Relaxed structures from a DFT study of these cases:
- (cyclopentadienyl)trimethoxohafnium adsorbed on a full inhibitor layer of butanethiol (bound by BuSH → C4H9S* + ½ H2; 5.7 per nm²) on bare Ru(0001)
- the reaction HfCp(OMe)3 → C8H13HfO3* + H* (by C-H scission; HfCp(OMe)3 = (cyclopentadienyl)trimethoxohafnium) at a full inhibitor layer of butanethiol (bound by BuSH → C4H9S* + ½ H2; 5.7 per nm²) on bare Ru(0001)
- the reaction [C4H9S]* + HfCp(OMe)3 → OMe* + [C4H9S]Hf(C5H5)(OMe)2 (HfCp(OMe)3 = (cyclopentadienyl)trimethoxohafnium) at a full inhibitor layer of butanethiol (bound by BuSH → C4H9S* + ½ H2; 5.7 per nm²) on bare Ru(0001)
- the reaction HfCp(OMe)3 → Hf(C5H5)(OMe)2* + OMe* (HfCp(OMe)3 = (cyclopentadienyl)trimethoxohafnium) at a full inhibitor layer of butanethiol (bound by BuSH → C4H9S* + ½ H2; 5.7 per nm²) on bare Ru(0001)
- (cyclopentadienyl)trimethoxohafnium adsorbed on a full inhibitor layer of butanethiol (bound by BuSH → C4H9S* + ½ H2; 5.7 per nm²), less one molecule per cell, on bare Ru(0001)
- the reaction HfCp(OMe)3 → C8H13HfO3* + H* (by C-H scission; HfCp(OMe)3 = (cyclopentadienyl)trimethoxohafnium) at a full inhibitor layer of butanethiol (bound by BuSH → C4H9S* + ½ H2; 5.7 per nm²), less one molecule per cell, on bare Ru(0001)
- the reaction [C4H9S]* + HfCp(OMe)3 → OMe* + [C4H9S]Hf(C5H5)(OMe)2 (HfCp(OMe)3 = (cyclopentadienyl)trimethoxohafnium) at a full inhibitor layer of butanethiol (bound by BuSH → C4H9S* + ½ H2; 5.7 per nm²), less one molecule per cell, on bare Ru(0001)
- the reaction HfCp(OMe)3 → Hf(C5H5)(OMe)2* + OMe* (HfCp(OMe)3 = (cyclopentadienyl)trimethoxohafnium) at a full inhibitor layer of butanethiol (bound by BuSH → C4H9S* + ½ H2; 5.7 per nm²), less one molecule per cell, on bare Ru(0001)

They can include metastable forms and reference structures, such as a clean host or a free molecule. Learned potentials proposed many of the starting structures, and made any amorphous part.

A slab (C44H95HfO3Ru100S9), relaxed in r2SCAN+rVV10 with the first 50 atoms held:
252
Lattice="13.485 0 0 -6.7425 11.6784 0 0 0 32.5" pbc="T T F"
Ru 0 1.557 6
Ru 2.697 1.557 6
Ru 5.394 1.557 6
Ru 8.091 1.557 6
Ru 10.788 1.557 6
Ru -1.349 3.893 6
Ru 1.348 3.893 6
Ru 4.045 3.893 6
Ru 6.742 3.893 6
Ru 9.439 3.893 6
Ru -2.697 6.229 6
Ru 0 6.229 6
Ru 2.697 6.229 6
Ru 5.394 6.229 6
Ru 8.091 6.229 6
Ru -4.046 8.564 6
Ru -1.349 8.564 6
Ru 1.348 8.564 6
Ru 4.045 8.564 6
Ru 6.742 8.564 6
Ru -5.394 10.9 6
Ru -2.697 10.9 6
Ru 0 10.9 6
Ru 2.697 10.9 6
Ru 5.394 10.9 6
Ru 1.348 0.779 8.126
Ru 4.045 0.779 8.126
Ru 6.742 0.779 8.126
Ru 9.439 0.779 8.126
Ru 12.136 0.779 8.126
Ru 0 3.114 8.126
Ru 2.697 3.114 8.126
Ru 5.394 3.114 8.126
Ru 8.091 3.114 8.126
Ru 10.788 3.114 8.126
Ru -1.349 5.45 8.126
Ru 1.348 5.45 8.126
Ru 4.045 5.45 8.126
Ru 6.742 5.45 8.126
Ru 9.439 5.45 8.126
Ru -2.697 7.786 8.126
Ru 0 7.786 8.126
Ru 2.697 7.786 8.126
Ru 5.394 7.786 8.126
Ru 8.091 7.786 8.126
Ru -4.046 10.121 8.126
Ru -1.349 10.121 8.126
Ru 1.348 10.121 8.126
Ru 4.045 10.121 8.126
Ru 6.742 10.121 8.126
Ru 5.388 1.556 10.236
Ru 8.088 1.552 10.24
Ru 10.783 1.559 10.241
Ru -1.358 3.893 10.25
Ru 6.735 3.899 10.244
Ru -2.701 6.234 10.231
Ru -0.009 6.224 10.232
Ru 8.09 6.229 10.242
Ru -4.05 8.57 10.239
Ru -1.346 8.556 10.243
Ru 4.052 8.565 10.234
Ru -2.708 10.903 10.239
Ru 0.005 10.904 10.245
Ru 2.699 10.9 10.231
Ru 0.009 1.556 10.261
Ru 2.689 1.569 10.252
Ru 1.357 3.883 10.251
Ru 4.04 3.892 10.255
Ru 9.447 3.894 10.253
Ru 2.698 6.231 10.257
Ru 5.4 6.24 10.252
Ru 1.353 8.556 10.25
Ru 6.737 8.57 10.268
Ru -5.391 10.904 10.265
Ru 5.398 10.902 10.255
Ru 1.352 0.784 12.344
Ru 4.05 0.773 12.294
Ru 6.772 0.772 12.313
Ru 9.432 0.766 12.295
Ru 12.127 0.781 12.317
Ru -0.005 3.141 12.321
Ru 5.398 3.098 12.311
Ru 10.776 3.108 12.324
Ru 8.072 3.152 12.297
Ru -1.338 5.439 12.305
Ru 4.049 5.422 12.314
Ru 9.414 5.435 12.323
Ru 1.337 5.48 12.293
Ru 6.755 5.463 12.283
Ru -2.68 7.747 12.307
Ru 0.007 7.796 12.32
Ru 2.702 7.771 12.323
Ru 5.431 7.769 12.347
Ru 8.086 7.774 12.316
Ru -4.02 10.119 12.327
Ru -1.345 10.118 12.298
Ru 1.338 10.129 12.317
Ru 4.045 10.117 12.307
Ru 6.746 10.175 12.348
Ru 2.687 3.148 12.356
S 5.375 1.494 14.033
S -4.03 8.484 14.016
S 4.035 8.575 14.009
S 10.635 1.559 14.083
S -0.157 4.625 14.119
S 0.003 9.318 14.052
S 3.608 4.293 14.3
S 8.494 4.415 14.259
S -5.871 11.319 14.318
H 7.091 6.233 15.1
H 6.234 4.682 15.153
H 2.067 5.98 15.219
H -0.086 1.648 15.264
H -2.181 4.165 15.284
H 8.632 1.519 15.389
C 7.189 5.175 15.358
C -0.027 0.617 15.618
H 3.619 1.708 15.591
C -1.179 4.417 15.634
C 2.872 5.358 15.618
H 12.441 0.225 15.702
C 4.62 1.281 15.697
C 9.668 1.296 15.659
H 4.525 0.2 15.825
H 9.756 0.221 15.845
C -4.492 8.259 15.783
H 7.926 8.492 15.809
C 3.859 8.906 15.807
H 3.714 6.005 15.891
H 1.249 8.593 15.926
C 0.264 9.057 15.855
H 3.243 9.808 15.86
H 5.807 9.782 15.91
H -1.685 6.463 16.014
H 9.134 7.192 15.979
H 0.564 11.174 16.015
H -0.757 3.554 16.157
H 3.296 8.068 16.222
H -0.481 8.324 16.166
H -3.79 10.174 16.416
C -1.175 5.638 16.527
H 5.721 8.13 16.491
C 5.195 9.089 16.494
H 5.391 3.03 16.648
H 1.488 4.027 16.585
C 0.172 10.36 16.635
H 9.907 3.169 16.653
H -0.143 5.963 16.705
H -2.659 8.863 16.741
C -3.723 9.133 16.749
H 1.752 0.876 16.795
H 6.457 1.636 16.765
C 5.405 1.946 16.807
C 10.15 2.12 16.834
C 2.435 4.532 16.815
C 7.643 4.979 16.797
H -0.883 10.586 16.816
C 0.732 0.497 16.93
H 11.237 2.056 16.914
H 8.694 5.283 16.878
H 3.168 3.738 16.999
H 7.62 3.911 17.047
H -5.91 11.116 17.194
H 6.864 6.83 17.544
H -2.922 5.161 17.683
H -0.007 2.306 17.828
H 5.781 5.471 17.775
C 6.837 5.771 17.818
H 2.002 10.275 17.76
C -1.855 5.323 17.858
H 1.643 6.234 17.877
C 5.015 9.593 17.926
H 4.488 10.555 17.892
H 8.427 1.691 18.047
C 0.927 10.329 17.964
C 0.059 1.24 18.08
C 9.519 1.661 18.145
H 3.733 1.763 18.142
C 2.3 5.379 18.078
H 8.113 9.198 18.125
H 12.512 0.886 18.179
C 4.818 1.606 18.174
H -1.471 4.369 18.235
C -4.293 9.004 18.16
H 9.774 0.61 18.318
H 3.279 5.807 18.32
H 4.962 0.539 18.372
H 0.729 8.215 18.414
H 3.262 8.398 18.426
H 5.993 9.8 18.374
H -4.194 7.969 18.509
H 0.763 11.282 18.477
H -1.995 7.371 18.56
C 4.259 8.615 18.814
H -3.719 10.987 18.786
C -1.661 6.394 18.917
H 4.802 7.669 18.887
C 0.533 9.183 18.881
H 5.233 3.498 19.138
H 0.791 4.162 19.051
H -0.531 9.216 19.123
C -3.642 9.96 19.146
H 9.661 3.539 19.225
C 7.385 5.611 19.23
H -0.608 6.486 19.192
H 1.826 1.369 19.33
C 5.417 2.433 19.301
C 9.947 2.492 19.347
C 1.773 4.59 19.268
H 8.433 5.926 19.265
H -2.579 9.735 19.27
C 0.779 1.068 19.409
H 6.5 2.292 19.361
H 11.033 2.459 19.48
H 2.444 3.761 19.513
H 7.346 4.569 19.556
H 0.754 0.026 19.738
H -2.224 6.159 19.824
H 4.15 9.002 19.827
H 1.093 9.215 19.819
H 6.837 6.219 19.953
H -4.12 9.908 20.126
H 4.917 11.561 20.129
H 0.321 1.676 20.192
H 1.674 5.215 20.158
H 9.486 2.125 20.268
H 4.991 2.162 20.27
H 4.6 5.433 20.825
H 3.42 6.755 20.866
H -3.416 7.911 21.048
C 4.977 11.282 21.186
C 4.245 6.287 21.415
O 5.837 10.195 21.35
H 3.962 11.048 21.531
H 9.219 6.461 21.615
O 5.274 7.198 21.621
H 12.079 0.477 21.742
O 8.146 8.217 21.687
C -4.127 7.534 21.791
Hf 6.367 8.611 22.326
H 3.855 5.906 22.367
H -3.681 7.667 22.785
H 5.287 10.9 24.232
H 3.93 8.586 24.347
C 5 8.702 24.437
C 5.715 9.92 24.381
C 7.092 9.626 24.508
H -5.585 10.342 24.481
C 5.937 7.653 24.613
H 5.705 6.6 24.673
C 7.227 8.223 24.66
H 8.157 7.685 24.769

A slab (C44H95HfO3Ru100S9), relaxed in r2SCAN+rVV10 with the first 50 atoms held:
252
Lattice="13.485 0 0 -6.7425 11.6784 0 0 0 32.5" pbc="T T F"
Ru 0 1.557 6
Ru 2.697 1.557 6
Ru 5.394 1.557 6
Ru 8.091 1.557 6
Ru 10.788 1.557 6
Ru -1.349 3.893 6
Ru 1.348 3.893 6
Ru 4.045 3.893 6
Ru 6.742 3.893 6
Ru 9.439 3.893 6
Ru -2.697 6.229 6
Ru 0 6.229 6
Ru 2.697 6.229 6
Ru 5.394 6.229 6
Ru 8.091 6.229 6
Ru -4.046 8.564 6
Ru -1.349 8.564 6
Ru 1.348 8.564 6
Ru 4.045 8.564 6
Ru 6.742 8.564 6
Ru -5.394 10.9 6
Ru -2.697 10.9 6
Ru 0 10.9 6
Ru 2.697 10.9 6
Ru 5.394 10.9 6
Ru 1.348 0.779 8.126
Ru 4.045 0.779 8.126
Ru 6.742 0.779 8.126
Ru 9.439 0.779 8.126
Ru 12.136 0.779 8.126
Ru 0 3.114 8.126
Ru 2.697 3.114 8.126
Ru 5.394 3.114 8.126
Ru 8.091 3.114 8.126
Ru 10.788 3.114 8.126
Ru -1.349 5.45 8.126
Ru 1.348 5.45 8.126
Ru 4.045 5.45 8.126
Ru 6.742 5.45 8.126
Ru 9.439 5.45 8.126
Ru -2.697 7.786 8.126
Ru 0 7.786 8.126
Ru 2.697 7.786 8.126
Ru 5.394 7.786 8.126
Ru 8.091 7.786 8.126
Ru -4.046 10.121 8.126
Ru -1.349 10.121 8.126
Ru 1.348 10.121 8.126
Ru 4.045 10.121 8.126
Ru 6.742 10.121 8.126
Ru 8.093 1.549 10.244
Ru 2.688 1.569 10.25
Ru 5.389 1.554 10.235
Ru 10.785 1.561 10.245
Ru 6.73 3.904 10.244
Ru -2.695 6.23 10.238
Ru -0.009 6.223 10.236
Ru 5.392 6.243 10.236
Ru 8.083 6.23 10.239
Ru -4.049 8.57 10.239
Ru -1.343 8.555 10.243
Ru 4.052 8.567 10.234
Ru -2.707 10.903 10.24
Ru 0.006 10.904 10.243
Ru 2.701 10.896 10.231
Ru 0.006 1.56 10.268
Ru -1.354 3.894 10.254
Ru 1.353 3.882 10.255
Ru 4.039 3.894 10.256
Ru 9.456 3.891 10.254
Ru 2.693 6.228 10.261
Ru 1.354 8.554 10.253
Ru 6.736 8.566 10.265
Ru -5.392 10.906 10.26
Ru 5.397 10.903 10.254
Ru 1.355 0.786 12.341
Ru 4.048 0.773 12.294
Ru 6.771 0.768 12.306
Ru 9.435 0.764 12.291
Ru 12.132 0.778 12.312
Ru -0.015 3.147 12.34
Ru 5.392 3.093 12.307
Ru 8.065 3.131 12.287
Ru 10.778 3.09 12.334
Ru -1.341 5.436 12.32
Ru 4.051 5.424 12.312
Ru 6.775 5.448 12.296
Ru 1.341 5.478 12.291
Ru 9.423 5.451 12.312
Ru -2.673 7.751 12.306
Ru 0.009 7.812 12.32
Ru 2.698 7.767 12.329
Ru 5.426 7.772 12.341
Ru 8.092 7.785 12.317
Ru -4.02 10.12 12.324
Ru -1.347 10.111 12.295
Ru 1.35 10.122 12.312
Ru 4.049 10.109 12.306
Ru 6.744 10.169 12.338
Ru 2.68 3.148 12.357
S 5.387 1.483 14.02
S -4.016 8.495 14.019
S 4.033 8.58 14.028
S 10.529 1.58 14.133
S 8.105 4.681 14.127
S 0.028 9.349 14.073
S -0.27 4.585 14.194
S 3.584 4.305 14.295
S -5.873 11.29 14.291
H 1.93 5.886 15.202
H -0.123 1.584 15.263
H 11.112 4.069 15.258
H 7.067 6.475 15.32
H 8.596 0.95 15.413
H 6.104 4.993 15.43
C 7.112 5.405 15.53
C -0.023 0.556 15.612
C 9.398 1.664 15.618
H 8.975 2.671 15.592
C -1.365 4.223 15.646
C 2.8 5.36 15.597
H 12.463 0.131 15.723
C 4.746 1.238 15.722
H 3.706 1.572 15.669
H 1.094 7.994 15.706
H 3.581 6.095 15.823
C -4.386 8.325 15.813
C 0.228 8.659 15.766
C 3.938 9.028 15.823
H 3.544 10.048 15.833
H 4.76 0.155 15.876
H -0.658 8.042 15.928
H 8.038 8.574 15.896
H 6.027 9.455 15.86
H 9.234 7.262 16.029
H -0.994 3.28 16.052
H 3.205 8.355 16.274
H -1.892 6.181 16.354
H -3.652 10.245 16.4
H 5.602 7.873 16.495
C 5.298 8.926 16.484
H 5.461 3.065 16.566
H 1.559 3.946 16.631
H -2.495 8.941 16.644
H 1.81 0.809 16.705
H 6.59 1.725 16.718
C -1.308 5.316 16.694
C -3.556 9.204 16.724
H 1.304 10.293 16.66
C 5.529 1.991 16.775
C 2.467 4.532 16.825
H 8.83 5.305 16.811
H -0.276 5.665 16.811
C 0.39 9.716 16.842
H -0.442 10.429 16.792
H 10.507 0.352 16.907
C 0.788 0.455 16.894
C 10.115 1.375 16.918
C 7.755 5.088 16.864
H 10.982 2.035 17.018
H 3.269 3.806 17.004
H 7.671 4.014 17.061
H -5.863 11.08 17.181
H 0.178 2.31 17.782
H 7.223 6.94 17.826
H 1.517 6.145 17.893
C 5.315 9.487 17.906
H 5.095 10.56 17.87
H 8.331 0.898 18.027
H 10.612 4.524 17.957
C -1.823 4.827 18.046
C 7.148 5.865 18.027
C 0.189 1.247 18.051
C 9.207 1.549 18.131
C 2.294 5.393 18.073
H 6.075 5.644 18.096
H 12.629 0.957 18.191
C 4.982 1.691 18.167
H 3.898 1.854 18.162
H 8.826 2.575 18.151
H 3.221 5.954 18.243
H 1.218 8.308 18.241
C -4.027 9.063 18.171
C 0.434 9.073 18.226
H -5.1 9.276 18.215
H -1.274 3.92 18.326
H 6.33 9.403 18.307
H 5.125 0.628 18.384
H -0.506 8.536 18.394
H -3.924 8.021 18.496
H 3.315 8.915 18.542
H -3.404 11.027 18.807
H -2.216 6.781 18.9
H 4.567 7.72 18.895
C 4.354 8.791 18.856
H 5.475 3.599 19.061
C -1.667 5.868 19.144
C -3.298 9.99 19.13
H 2 1.323 19.243
H 1.016 4.029 19.173
H -2.23 9.762 19.17
H 1.654 10.545 19.244
H 6.696 2.353 19.318
C 5.62 2.534 19.261
C 1.949 4.581 19.313
C 7.843 5.547 19.344
H 8.904 5.807 19.285
H -0.617 6.14 19.273
C 0.676 10.071 19.349
H -0.076 10.864 19.345
H 10.324 0.228 19.435
C 0.948 1.051 19.356
C 9.924 1.246 19.438
H 2.732 3.849 19.531
H 10.765 1.93 19.588
H 7.779 4.481 19.576
H 0.905 0.008 19.681
H 4.453 9.18 19.872
H -2.04 5.501 20.103
H -3.706 9.912 20.14
H 0.533 1.668 20.156
H 5.19 2.314 20.241
H 1.828 5.217 20.194
H 7.41 6.109 20.173
H 9.257 1.338 20.299
H 0.646 9.585 20.327
H 4.98 5.484 20.51
H 3.717 6.666 20.902
H 12.041 0.111 20.971
H -3.021 7.899 21.053
C 4.633 6.193 21.272
O 5.61 7.147 21.53
H 9.703 6.404 21.62
O 8.523 8.09 21.682
O 6.241 10.141 21.739
C -3.712 7.484 21.794
C 5.684 11.406 21.92
H 4.385 5.622 22.177
H 13.177 0.437 22.287
Hf 6.761 8.408 22.416
H 4.853 11.379 22.638
H -3.28 7.646 22.791
H 5.491 6.359 24.449
H 8.169 6.516 24.511
C 6.072 7.265 24.541
C 7.482 7.347 24.571
C 5.554 8.58 24.606
H 4.509 8.854 24.585
C 7.838 8.716 24.668
H -4.641 9.109 24.687
C 6.649 9.476 24.693
H 6.584 10.553 24.736

A slab (C40H86HfO3Ru100S8), relaxed in r2SCAN+rVV10 with the first 50 atoms held:
238
Lattice="13.485 0 0 -6.7425 11.6784 0 0 0 32.5" pbc="T T F"
Ru 0 1.557 6
Ru 2.697 1.557 6
Ru 5.394 1.557 6
Ru 8.091 1.557 6
Ru 10.788 1.557 6
Ru -1.349 3.893 6
Ru 1.348 3.893 6
Ru 4.045 3.893 6
Ru 6.742 3.893 6
Ru 9.439 3.893 6
Ru -2.697 6.229 6
Ru 0 6.229 6
Ru 2.697 6.229 6
Ru 5.394 6.229 6
Ru 8.091 6.229 6
Ru -4.046 8.564 6
Ru -1.349 8.564 6
Ru 1.348 8.564 6
Ru 4.045 8.564 6
Ru 6.742 8.564 6
Ru -5.394 10.9 6
Ru -2.697 10.9 6
Ru 0 10.9 6
Ru 2.697 10.9 6
Ru 5.394 10.9 6
Ru 1.348 0.779 8.126
Ru 4.045 0.779 8.126
Ru 6.742 0.779 8.126
Ru 9.439 0.779 8.126
Ru 12.136 0.779 8.126
Ru 0 3.114 8.126
Ru 2.697 3.114 8.126
Ru 5.394 3.114 8.126
Ru 8.091 3.114 8.126
Ru 10.788 3.114 8.126
Ru -1.349 5.45 8.126
Ru 1.348 5.45 8.126
Ru 4.045 5.45 8.126
Ru 6.742 5.45 8.126
Ru 9.439 5.45 8.126
Ru -2.697 7.786 8.126
Ru 0 7.786 8.126
Ru 2.697 7.786 8.126
Ru 5.394 7.786 8.126
Ru 8.091 7.786 8.126
Ru -4.046 10.121 8.126
Ru -1.349 10.121 8.126
Ru 1.348 10.121 8.126
Ru 4.045 10.121 8.126
Ru 6.742 10.121 8.126
Ru 5.386 1.557 10.235
Ru 8.096 1.555 10.237
Ru 10.791 1.559 10.233
Ru -1.358 3.89 10.246
Ru 6.739 3.898 10.25
Ru -2.705 6.242 10.227
Ru -0.006 6.23 10.233
Ru 8.091 6.229 10.249
Ru -4.046 8.572 10.23
Ru 4.051 8.563 10.233
Ru 0.008 10.906 10.244
Ru 2.704 10.906 10.231
Ru 0.009 1.547 10.255
Ru 2.681 1.559 10.257
Ru 1.357 3.885 10.253
Ru 4.041 3.891 10.259
Ru 9.445 3.894 10.256
Ru 2.698 6.228 10.267
Ru 5.398 6.233 10.252
Ru -1.35 8.554 10.252
Ru 1.353 8.557 10.256
Ru 6.739 8.564 10.256
Ru -5.388 10.908 10.262
Ru -2.705 10.903 10.257
Ru 5.395 10.901 10.262
Ru 1.347 0.778 12.311
Ru 4.019 0.768 12.322
Ru 6.793 0.773 12.298
Ru 9.452 0.764 12.307
Ru 0.013 3.129 12.319
Ru 5.415 3.105 12.314
Ru 10.791 3.102 12.323
Ru 8.088 3.156 12.315
Ru 4.045 5.414 12.335
Ru 9.423 5.426 12.324
Ru -1.356 5.454 12.296
Ru 1.329 5.471 12.306
Ru 6.744 5.468 12.283
Ru -2.692 7.761 12.314
Ru 0.004 7.823 12.332
Ru 2.692 7.766 12.327
Ru 5.431 7.763 12.345
Ru 8.068 7.778 12.319
Ru -1.35 10.119 12.3
Ru 1.342 10.128 12.314
Ru 4.048 10.117 12.313
Ru -4.057 10.171 12.35
Ru 6.753 10.156 12.293
Ru 12.186 0.744 12.351
Ru 2.696 3.134 12.364
S 5.425 1.461 13.99
S -4.056 8.553 13.987
S 4.053 8.562 14.009
S 10.772 1.505 14.056
S -0.174 4.646 14.069
S 0.073 9.351 14.103
S 3.604 4.212 14.314
S 8.652 4.367 14.29
H 7.366 6.302 15.029
H 6.441 4.807 15.243
H 2.206 5.971 15.261
H 5.88 10.171 15.297
H -1.957 3.951 15.443
C 7.427 5.264 15.37
H 8.924 1.046 15.48
C 2.591 5.018 15.63
H 1.536 8.224 15.587
C 9.997 1.046 15.685
C -0.952 4.289 15.693
C 5.043 1.198 15.762
H 1.745 4.353 15.815
C -4.239 8.434 15.801
C 0.59 8.745 15.766
C 4.212 8.933 15.808
H 10.324 0.018 15.857
H 5.2 0.128 15.924
H 0.105 1.04 15.902
H 3.975 1.418 15.853
H 1.632 0.151 16.029
H 1.64 1.925 15.99
H -4.172 7.367 16.029
H -0.157 8.001 16.047
H 6.293 8.618 16
H 8.233 8.782 16.01
H 3.427 9.662 16.026
H -0.389 3.453 16.117
C 5.602 9.462 16.09
H -1.593 6.269 16.209
H -3.249 10.282 16.24
H 3.995 8.007 16.348
C 1.098 1.048 16.367
H -2.213 8.868 16.366
H 6.937 1.9 16.506
H 5.667 3.112 16.464
H 1.439 10.586 16.508
H 10.017 2.979 16.584
C -0.963 5.476 16.632
C -3.223 9.239 16.576
C 5.869 2.06 16.69
H 0.049 5.884 16.721
H 4.253 5.867 16.692
C 10.348 1.966 16.834
C 7.928 5.169 16.806
H 8.998 5.417 16.827
C 0.717 9.824 16.825
C 3.414 5.19 16.892
H -0.243 10.339 16.945
H 11.433 2.003 16.984
H 7.857 4.131 17.149
H 3.862 4.229 17.178
H 7.245 7.116 17.39
C 5.749 10.143 17.449
H 5.225 11.106 17.433
H 6.806 10.387 17.591
H 2.031 6.618 17.691
O 0.997 1.077 17.765
H 6.124 5.832 17.781
C 7.188 6.09 17.77
H 8.621 1.292 17.927
H -2.534 4.819 17.947
C -1.471 5.068 18.013
C 2.56 5.726 18.037
H 2.111 8.715 18.025
C 9.677 1.514 18.127
C 5.519 1.757 18.144
C -3.532 9.157 18.067
H 4.427 1.706 18.234
C 1.137 9.2 18.156
H -4.542 9.541 18.245
H -0.969 4.14 18.316
H 1.779 4.99 18.265
H 10.138 0.574 18.448
H 5.889 0.759 18.4
H -3.547 8.103 18.369
H 0.436 8.394 18.399
H 4.183 9.151 18.588
C 5.262 9.322 18.633
H -2.551 10.988 18.642
H 5.753 8.346 18.662
H -1.694 7.088 18.775
H -1.523 9.559 18.758
H 9.339 3.493 18.94
H 5.699 3.781 18.888
C -2.538 9.93 18.913
C 6.071 2.781 19.122
H 7.16 2.816 19.074
H 2.954 3.114 19.126
C -1.252 6.135 19.076
H 4.099 6.83 19.085
H 1.979 10.935 19.145
C 9.784 2.543 19.243
C 7.745 6.043 19.187
H -0.185 6.31 19.242
H 8.81 6.291 19.196
C 3.352 6.061 19.293
C 1.219 10.174 19.322
H 10.829 2.722 19.499
H 0.269 10.688 19.483
H 7.636 5.049 19.625
H 5.479 9.834 19.571
Hf 0.822 0.887 19.664
H 3.877 5.187 19.684
H 7.231 6.752 19.841
O 12.391 0.876 20.007
C 2.469 2.741 20.015
H -1.698 5.848 20.031
H -2.761 9.856 19.979
H 9.269 2.207 20.146
H 2.701 6.434 20.088
O -5.526 10.733 20.116
H 5.791 2.554 20.153
H 0.642 4.013 20.153
H 1.477 9.653 20.247
C 1.242 3.205 20.546
H -4.872 8.823 20.475
H 10.625 0.075 20.68
H 3.806 1.077 20.656
C 2.914 1.666 20.818
C -5.282 9.69 21.004
C 11.556 0.505 21.066
H 7.275 9.373 21.496
H 11.294 1.372 21.685
C 0.944 2.431 21.696
H 5.287 11.432 21.713
H -4.566 9.986 21.782
C 1.971 1.482 21.863
H 0.067 2.535 22.316
H 2.022 0.728 22.635
